Relaxed surfaces of NaAgKLa2B3O9 (Ima2)

Miller indices refer to the conventional cell with roughly a = 10.1 Å, b = 11.8 Å, c = 7.5 Å. A slab's termination, or an adsorbate's site, needn't be the most stable one. Unless it was free, the lattice is the bulk crystal's, which may come from another functional.

A (010) slab (4 Ag, 12 B, 4 K, 8 La, 4 Na and 36 O atoms), relaxed in r2SCAN with the first 31 atoms held:
68
Lattice="7.5006 0 0 0 10.1376 0 0 0 26.7391" pbc="T T F"
B 0.822 0 10.635
Na 3.75 0 10.635
O 6.948 0 10.635
K 5.901 2.534 10.628
B 0.822 5.069 10.635
Na 3.75 5.069 10.635
O 6.948 5.069 10.635
K 5.901 7.603 10.642
Ag 1.646 2.534 11.716
O 1.507 0.314 11.804
O 1.507 4.755 11.804
O 4.418 1.311 12.478
O 4.418 3.758 12.478
O 4.444 6.383 12.567
O 4.444 8.824 12.567
O 7.15 7.603 12.864
B 4.07 2.534 12.994
O 6.996 2.534 13.037
B 4.134 7.603 13.132
La 6.559 5.083 13.156
La 6.559 10.123 13.156
La 2.809 5.083 14
B 0.384 7.603 14.024
La 2.809 10.123 14
O 3.246 2.534 14.119
B 0.32 2.534 14.162
O 3.399 7.603 14.292
O 0.694 6.383 14.59
O 0.694 8.824 14.59
O 0.667 1.311 14.678
O 0.667 3.758 14.678
O 0.756 6.346 6.672
O 0.787 8.802 6.725
O 4.903 1.254 6.906
O 3.582 7.578 6.99
O 1.079 1.318 7.052
O 1.097 3.724 7.071
B 0.355 7.576 7.138
La 2.809 5.259 7.236
La 2.877 10.007 7.349
B 0.672 2.515 7.558
O 4.62 3.618 7.601
B 4.477 2.235 7.821
La 6.712 0 8.026
La 6.708 5.004 8.074
O 6.924 7.549 8.172
B 4.253 7.569 8.198
O 7.214 2.526 8.546
O 4.471 6.313 8.777
O 4.495 8.796 8.797
O 3.855 1.73 8.934
O 1.535 5.415 9.484
O 1.521 9.728 9.504
Ag 1.62 7.582 9.638
O 5.243 0.364 15.258
O 5.244 4.708 15.251
Ag 5.387 2.535 15.366
Na 7.321 5.138 16.305
Na 7.32 10.066 16.305
O 3.22 5.094 16.436
B 4.585 5.148 16.442
O 3.219 10.111 16.44
B 4.584 10.058 16.446
K 2.342 2.532 16.605
K 2.317 7.604 16.625
O 5.396 5.571 17.466
O 5.395 9.634 17.471
Ag 5.41 7.602 17.567

A (010) slab (4 Ag, 12 B, 4 K, 8 La, 4 Na and 36 O atoms), relaxed in r2SCAN with the first 18 atoms held:
68
Lattice="7.5006 0 0 0 10.1376 0 0 0 26.7391" pbc="T T F"
Ag 5.41 7.602 6.672
O 5.396 5.571 6.773
O 5.395 9.634 6.768
K 2.342 2.532 7.634
K 2.317 7.604 7.614
O 3.22 5.094 7.803
B 4.585 5.148 7.798
O 3.219 10.111 7.799
B 4.584 10.058 7.793
Na 7.321 5.138 7.934
Na 7.32 10.066 7.934
Ag 5.387 2.535 8.873
O 5.243 0.364 8.981
O 5.244 4.708 8.988
O 0.667 1.311 9.561
O 0.667 3.758 9.561
O 0.694 6.383 9.649
O 0.694 8.824 9.649
O 3.394 7.61 9.961
B 0.339 2.533 10.095
O 3.212 2.548 10.175
La 2.826 5.083 10.229
B 0.406 7.604 10.232
La 2.831 10.127 10.248
La 6.576 5.068 11.145
B 4.159 7.612 11.103
O 7.044 2.538 11.244
La 6.57 10.135 11.158
B 4.049 2.542 11.293
O 7.223 7.598 11.421
O 4.488 6.393 11.664
O 4.484 8.824 11.674
O 4.419 1.319 11.794
O 4.405 3.761 11.822
O 1.473 0.282 12.433
O 1.487 4.771 12.424
Ag 1.652 2.519 12.645
Na 3.7 5.218 13.504
Na 3.72 0.028 13.648
B 0.862 5.057 13.623
K 5.964 7.589 13.636
B 0.837 10.079 13.617
K 5.783 2.515 13.684
O 6.99 5.02 13.711
O 6.965 10.135 13.694
Ag 1.658 7.545 14.62
O 1.619 5.397 14.748
O 1.572 9.666 14.725
O 3.841 1.69 15.389
O 4.503 6.278 15.458
O 4.519 8.763 15.459
O 7.236 2.471 15.707
B 4.291 7.528 16.051
O 6.932 7.503 16.126
La 6.736 4.953 16.203
La 6.738 10.092 16.257
B 4.497 2.185 16.49
B 0.704 2.462 16.684
O 4.664 3.565 16.709
La 2.907 9.947 16.935
La 2.853 5.212 17
B 0.388 7.525 17.137
O 1.108 1.267 17.199
O 1.138 3.673 17.16
O 3.636 7.526 17.269
O 4.935 1.196 17.387
O 0.828 8.751 17.545
O 0.803 6.295 17.588

A (010) slab with OH added as an adsorbate (4 Ag, 12 B, 1 H, 4 K, 8 La, 4 Na and 37 O atoms, net moment 1 μB), relaxed in r2SCAN with the first 23 atoms held:
70
Lattice="7.5006 0 0 0 10.1376 0 0 0 26.7391" pbc="T T F"
O 0.756 6.346 6.672
O 0.787 8.802 6.725
O 4.903 1.254 6.906
O 3.582 7.578 6.99
O 1.079 1.318 7.052
O 1.097 3.724 7.071
B 0.355 7.576 7.138
La 2.809 5.259 7.236
La 2.877 10.007 7.349
B 0.672 2.515 7.558
O 4.62 3.618 7.601
B 4.477 2.235 7.821
La 6.712 0 8.026
La 6.708 5.004 8.074
O 6.924 7.549 8.172
B 4.253 7.569 8.198
O 7.214 2.526 8.546
O 4.471 6.313 8.777
O 4.495 8.796 8.797
O 3.855 1.73 8.934
O 1.535 5.415 9.484
O 1.521 9.728 9.504
Ag 1.62 7.582 9.638
O 6.935 0.037 10.577
Na 3.7 0.068 10.62
K 5.795 2.555 10.602
B 0.813 5.081 10.632
O 6.94 5.055 10.581
K 5.917 7.619 10.628
B 0.808 10.121 10.634
Na 3.688 5.218 10.73
Ag 1.637 2.538 11.625
O 1.459 0.305 11.815
O 1.469 4.788 11.814
O 4.399 1.348 12.46
O 4.411 3.793 12.472
O 4.469 6.414 12.598
O 4.462 8.846 12.6
O 7.2 7.632 12.824
B 4.038 2.565 12.978
O 7.036 2.569 13.048
La 6.545 0.029 13.102
La 6.559 5.111 13.148
B 4.143 7.63 13.172
La 2.765 5.114 13.987
B 0.397 7.635 14.008
La 2.797 10.135 14.012
O 3.197 2.571 14.089
B 0.329 2.564 14.198
O 3.387 7.62 14.318
O 0.708 6.414 14.565
O 0.661 8.844 14.608
O 0.668 1.351 14.74
O 0.66 3.778 14.742
O 5.245 0.448 15.25
Ag 5.352 2.646 15.385
O 5.392 4.858 15.454
O 3.174 4.923 16.348
Na 7.331 10.096 16.27
O 3.221 0.01 16.417
Na 0.029 5.221 16.354
B 4.488 5.29 16.43
B 4.58 10.064 16.395
K 2.284 2.505 16.626
K 2.526 7.572 16.896
O 5.356 9.521 17.385
O 4.803 6.118 17.474
Ag 6.211 7.688 17.72
O 0.346 6.49 18.16
H 0.196 6.165 19.051

A (010) slab with O added as an adsorbate (4 Ag, 12 B, 4 K, 8 La, 4 Na and 37 O atoms, net moment 2 μB), relaxed in r2SCAN with the first 23 atoms held:
69
Lattice="7.5006 0 0 0 10.1376 0 0 0 26.7391" pbc="T T F"
O 0.756 6.346 6.672
O 0.787 8.802 6.725
O 4.903 1.254 6.906
O 3.582 7.578 6.99
O 1.079 1.318 7.052
O 1.097 3.724 7.071
B 0.355 7.576 7.138
La 2.809 5.259 7.236
La 2.877 10.007 7.349
B 0.672 2.515 7.558
O 4.62 3.618 7.601
B 4.477 2.235 7.821
La 6.712 0 8.026
La 6.708 5.004 8.074
O 6.924 7.549 8.172
B 4.253 7.569 8.198
O 7.214 2.526 8.546
O 4.471 6.313 8.777
O 4.495 8.796 8.797
O 3.855 1.73 8.934
O 1.535 5.415 9.484
O 1.521 9.728 9.504
Ag 1.62 7.582 9.638
O 6.937 0.039 10.581
Na 3.704 0.068 10.622
K 5.799 2.55 10.602
O 6.939 5.047 10.575
B 0.812 5.083 10.634
K 5.919 7.619 10.625
B 0.809 10.128 10.634
Na 3.676 5.217 10.73
Ag 1.622 2.556 11.646
O 1.464 0.322 11.811
O 1.463 4.804 11.822
O 4.39 3.788 12.439
O 4.417 1.348 12.474
O 4.458 6.417 12.583
O 4.459 8.852 12.576
O 7.179 7.617 12.83
B 4.031 2.57 12.963
La 6.553 0.033 13.116
O 7.042 2.57 13.079
La 6.553 5.095 13.138
B 4.16 7.638 13.161
La 2.802 0.021 13.996
La 2.796 5.107 14.02
B 0.398 7.632 13.997
O 3.174 2.574 14.068
B 0.312 2.566 14.255
O 3.446 7.636 14.335
O 0.699 6.423 14.585
O 0.708 8.849 14.557
O 0.628 1.348 14.799
O 0.632 3.786 14.799
O 5.24 0.355 15.259
Ag 5.366 2.551 15.346
O 5.234 4.751 15.259
O 3.178 0.074 16.41
O 3.18 5.051 16.419
B 4.537 5.144 16.43
Na 7.343 5.323 16.386
Na 7.351 9.924 16.372
B 4.533 10.113 16.426
K 2.245 2.554 16.65
K 2.421 7.627 16.672
O 7.499 7.623 17.264
O 5.277 5.606 17.498
Ag 5.447 7.631 17.492
O 5.266 9.652 17.503

A (010) slab with O added as an adsorbate (4 Ag, 12 B, 4 K, 8 La, 4 Na and 37 O atoms), relaxed in r2SCAN with the first 23 atoms held:
69
Lattice="7.5006 0 0 0 10.1376 0 0 0 26.7391" pbc="T T F"
O 0.756 6.346 6.672
O 0.787 8.802 6.725
O 4.903 1.254 6.906
O 3.582 7.578 6.99
O 1.079 1.318 7.052
O 1.097 3.724 7.071
B 0.355 7.576 7.138
La 2.809 5.259 7.236
La 2.877 10.007 7.349
B 0.672 2.515 7.558
O 4.62 3.618 7.601
B 4.477 2.235 7.821
La 6.712 0 8.026
La 6.708 5.004 8.074
O 6.924 7.549 8.172
B 4.253 7.569 8.198
O 7.214 2.526 8.546
O 4.471 6.313 8.777
O 4.495 8.796 8.797
O 3.855 1.73 8.934
O 1.535 5.415 9.484
O 1.521 9.728 9.504
Ag 1.62 7.582 9.638
O 6.934 0.037 10.575
Na 3.7 0.067 10.622
K 5.792 2.556 10.6
B 0.813 5.087 10.635
O 6.94 5.061 10.587
K 5.924 7.624 10.629
B 0.808 10.122 10.634
Na 3.689 5.224 10.729
Ag 1.639 2.543 11.62
O 1.459 0.307 11.814
O 1.469 4.799 11.817
O 4.389 1.364 12.456
O 4.42 3.807 12.473
O 4.47 6.423 12.593
O 4.459 8.855 12.579
O 7.188 7.631 12.853
B 4.038 2.581 12.978
O 7.036 2.571 13.025
La 6.549 0.028 13.105
La 6.549 5.115 13.146
B 4.142 7.643 13.157
La 2.812 0.02 14.009
La 2.766 5.121 13.984
B 0.391 7.641 14.036
O 3.194 2.594 14.088
B 0.32 2.567 14.181
O 3.385 7.636 14.303
O 0.701 6.423 14.601
O 0.673 8.851 14.624
O 0.665 1.359 14.726
O 0.629 3.785 14.731
O 5.222 0.434 15.2
Ag 5.371 2.617 15.385
O 5.275 4.822 15.473
Na 7.481 5.192 16.337
Na 7.332 10.125 16.29
O 3.226 0.023 16.416
B 4.593 0.047 16.426
O 3.043 4.987 16.364
B 4.39 5.096 16.503
K 2.256 2.506 16.657
K 2.473 7.63 16.742
O 5.405 9.908 17.49
O 4.762 5.543 17.776
Ag 5.858 7.954 17.803
O 6.173 5.944 17.954

A (010) slab with O added as an adsorbate (4 Ag, 12 B, 4 K, 8 La, 4 Na and 37 O atoms), relaxed in r2SCAN with the first 23 atoms held:
69
Lattice="7.5006 0 0 0 10.1376 0 0 0 26.7391" pbc="T T F"
O 0.756 6.346 6.672
O 0.787 8.802 6.725
O 4.903 1.254 6.906
O 3.582 7.578 6.99
O 1.079 1.318 7.052
O 1.097 3.724 7.071
B 0.355 7.576 7.138
La 2.809 5.259 7.236
La 2.877 10.007 7.349
B 0.672 2.515 7.558
O 4.62 3.618 7.601
B 4.477 2.235 7.821
La 6.712 0 8.026
La 6.708 5.004 8.074
O 6.924 7.549 8.172
B 4.253 7.569 8.198
O 7.214 2.526 8.546
O 4.471 6.313 8.777
O 4.495 8.796 8.797
O 3.855 1.73 8.934
O 1.535 5.415 9.484
O 1.521 9.728 9.504
Ag 1.62 7.582 9.638
O 6.939 0.042 10.585
Na 3.706 0.069 10.623
K 5.798 2.549 10.603
O 6.943 5.043 10.58
B 0.817 5.075 10.633
K 5.905 7.618 10.622
B 0.813 10.133 10.633
Na 3.674 5.225 10.738
Ag 1.619 2.554 11.65
O 1.47 0.335 11.807
O 1.472 4.784 11.817
O 4.423 1.35 12.485
O 4.401 3.789 12.452
O 4.449 6.419 12.594
O 4.452 8.854 12.585
O 7.131 7.621 12.822
B 4.046 2.571 12.981
La 6.563 0.03 13.117
O 7.032 2.57 13.102
La 6.565 5.093 13.136
B 4.177 7.64 13.187
B 0.431 7.63 13.934
La 2.82 0.023 14.001
La 2.819 5.109 14.027
O 3.206 2.576 14.1
B 0.31 2.565 14.273
O 3.512 7.641 14.389
O 0.777 6.414 14.482
O 0.773 8.849 14.472
O 0.632 1.343 14.81
O 0.631 3.786 14.816
O 5.259 0.338 15.309
O 5.256 4.778 15.305
Ag 5.382 2.556 15.375
Na 7.331 9.845 16.34
O 3.174 0.062 16.429
O 3.186 5.076 16.445
Na 7.341 5.417 16.353
B 4.524 10.084 16.445
B 4.539 5.173 16.453
K 2.242 7.643 16.648
K 2.23 2.561 16.664
O 7.311 7.634 17.132
O 5.259 5.64 17.551
Ag 5.434 7.625 17.552
O 5.224 9.602 17.553

A (010) slab with O2H added as an adsorbate (4 Ag, 12 B, 1 H, 4 K, 8 La, 4 Na and 38 O atoms, net moment 1 μB), relaxed in r2SCAN with the first 23 atoms held:
71
Lattice="7.5006 0 0 0 10.1376 0 0 0 26.7391" pbc="T T F"
O 0.756 6.346 6.672
O 0.787 8.802 6.725
O 4.903 1.254 6.906
O 3.582 7.578 6.99
O 1.079 1.318 7.052
O 1.097 3.724 7.071
B 0.355 7.576 7.138
La 2.809 5.259 7.236
La 2.877 10.007 7.349
B 0.672 2.515 7.558
O 4.62 3.618 7.601
B 4.477 2.235 7.821
La 6.712 0 8.026
La 6.708 5.004 8.074
O 6.924 7.549 8.172
B 4.253 7.569 8.198
O 7.214 2.526 8.546
O 4.471 6.313 8.777
O 4.495 8.796 8.797
O 3.855 1.73 8.934
O 1.535 5.415 9.484
O 1.521 9.728 9.504
Ag 1.62 7.582 9.638
O 6.933 0.033 10.577
Na 3.699 0.07 10.618
K 5.795 2.551 10.599
B 0.811 5.09 10.634
O 6.937 5.056 10.574
K 5.923 7.622 10.631
B 0.806 10.12 10.634
Na 3.673 5.226 10.727
Ag 1.625 2.551 11.631
O 1.454 0.306 11.816
O 1.457 4.815 11.825
O 4.387 3.798 12.435
O 4.397 1.354 12.459
O 4.456 6.421 12.587
O 4.459 8.852 12.586
B 4.014 2.577 12.949
O 7.202 7.614 12.858
La 6.545 0.025 13.107
O 7.049 2.575 13.059
La 6.544 5.107 13.124
B 4.121 7.638 13.148
La 2.792 0.018 14.003
O 3.151 2.587 14.048
La 2.768 5.12 14.008
B 0.363 7.631 14.062
B 0.326 2.569 14.225
O 3.34 7.632 14.28
O 0.64 8.847 14.644
O 0.639 6.42 14.667
O 0.658 1.354 14.764
O 0.638 3.783 14.783
O 5.212 0.409 15.207
Ag 5.346 2.574 15.312
O 5.233 4.763 15.254
Na 7.298 10.099 16.311
O 3.207 0.007 16.409
O 3.173 5.065 16.406
B 4.526 5.127 16.417
Na 7.293 5.172 16.355
B 4.57 10.084 16.4
K 2.299 2.538 16.656
K 2.274 7.642 16.695
O 5.386 9.635 17.404
O 5.281 5.515 17.524
Ag 5.361 7.605 17.558
H 4.364 5.458 18.66
O 3.017 6.655 19.194
O 3.645 5.518 19.433

A (010) slab with O2H added as an adsorbate (4 Ag, 12 B, 1 H, 4 K, 8 La, 4 Na and 38 O atoms, net moment 1 μB), relaxed in r2SCAN with the first 23 atoms held:
71
Lattice="7.5006 0 0 0 10.1376 0 0 0 26.7391" pbc="T T F"
O 0.756 6.346 6.672
O 0.787 8.802 6.725
O 4.903 1.254 6.906
O 3.582 7.578 6.99
O 1.079 1.318 7.052
O 1.097 3.724 7.071
B 0.355 7.576 7.138
La 2.809 5.259 7.236
La 2.877 10.007 7.349
B 0.672 2.515 7.558
O 4.62 3.618 7.601
B 4.477 2.235 7.821
La 6.712 0 8.026
La 6.708 5.004 8.074
O 6.924 7.549 8.172
B 4.253 7.569 8.198
O 7.214 2.526 8.546
O 4.471 6.313 8.777
O 4.495 8.796 8.797
O 3.855 1.73 8.934
O 1.535 5.415 9.484
O 1.521 9.728 9.504
Ag 1.62 7.582 9.638
O 6.935 0.038 10.579
Na 3.703 0.07 10.618
K 5.798 2.55 10.599
B 0.812 5.087 10.634
O 6.938 5.051 10.574
K 5.918 7.62 10.627
B 0.808 10.123 10.634
Na 3.67 5.228 10.731
Ag 1.624 2.555 11.64
O 1.46 0.311 11.814
O 1.459 4.813 11.824
O 4.385 3.793 12.428
O 4.409 1.351 12.466
O 4.454 6.423 12.589
O 4.461 8.855 12.586
O 7.192 7.622 12.83
B 4.018 2.575 12.948
La 6.552 0.031 13.11
O 7.049 2.575 13.073
La 6.548 5.099 13.127
B 4.139 7.642 13.159
La 2.797 0.019 13.997
O 3.151 2.581 14.044
La 2.786 5.119 14.018
B 0.375 7.632 14.019
B 0.324 2.569 14.243
O 3.39 7.641 14.312
O 0.662 6.422 14.615
O 0.662 8.846 14.602
O 0.653 1.352 14.781
O 0.636 3.785 14.8
O 5.226 0.403 15.239
O 5.203 4.739 15.227
Ag 5.355 2.568 15.325
Na 7.341 10.034 16.345
O 3.197 0.018 16.415
O 3.183 5.111 16.426
B 4.544 5.162 16.417
Na 7.332 5.253 16.368
B 4.556 10.104 16.416
K 2.3 2.557 16.626
K 2.214 7.647 16.656
O 5.344 5.592 17.45
O 5.352 9.655 17.448
Ag 5.369 7.623 17.51
O 7.439 7.527 18.265
O 0.49 8.813 18.422
H 0.011 9.155 19.191

A (010) slab (4 Ag, 12 B, 4 K, 8 La, 4 Na and 36 O atoms), relaxed in r2SCAN with the first 23 atoms held:
68
Lattice="7.5006 0 0 0 10.1376 0 0 0 26.7391" pbc="T T F"
O 0.756 6.346 6.672
O 0.787 8.802 6.725
O 4.903 1.254 6.906
O 3.582 7.578 6.99
O 1.079 1.318 7.052
O 1.097 3.724 7.071
B 0.355 7.576 7.138
La 2.809 5.259 7.236
La 2.877 10.007 7.349
B 0.672 2.515 7.558
O 4.62 3.618 7.601
B 4.477 2.235 7.821
La 6.712 0 8.026
La 6.708 5.004 8.074
O 6.924 7.549 8.172
B 4.253 7.569 8.198
O 7.214 2.526 8.546
O 4.471 6.313 8.777
O 4.495 8.796 8.797
O 3.855 1.73 8.934
O 1.535 5.415 9.484
O 1.521 9.728 9.504
Ag 1.62 7.582 9.638
O 6.933 0.033 10.578
Na 3.701 0.067 10.616
K 5.795 2.552 10.596
B 0.811 5.091 10.635
O 6.937 5.055 10.573
K 5.923 7.62 10.63
B 0.807 10.119 10.635
Na 3.667 5.23 10.73
Ag 1.623 2.555 11.631
O 1.455 0.304 11.817
O 1.456 4.821 11.827
O 4.386 3.795 12.426
O 4.405 1.352 12.46
O 4.451 6.424 12.586
O 4.456 8.855 12.579
B 4.012 2.576 12.94
O 7.191 7.622 12.857
La 6.541 0.027 13.106
O 7.048 2.573 13.052
La 6.541 5.103 13.124
B 4.119 7.643 13.143
La 2.787 0.023 13.996
O 3.133 2.581 14.027
La 2.78 5.117 14.02
B 0.356 7.633 14.057
B 0.322 2.568 14.22
O 3.338 7.643 14.276
O 0.635 8.847 14.645
O 0.639 6.422 14.656
O 0.648 1.354 14.764
O 0.641 3.782 14.774
O 5.199 0.403 15.226
O 5.195 4.731 15.228
Ag 5.332 2.565 15.32
Na 7.273 5.165 16.325
Na 7.27 10.106 16.309
O 3.186 0.011 16.421
O 3.187 5.125 16.432
B 4.551 5.175 16.429
B 4.55 10.092 16.421
K 2.312 2.561 16.624
K 2.262 7.645 16.628
O 5.364 5.596 17.449
O 5.359 9.664 17.442
Ag 5.378 7.631 17.542
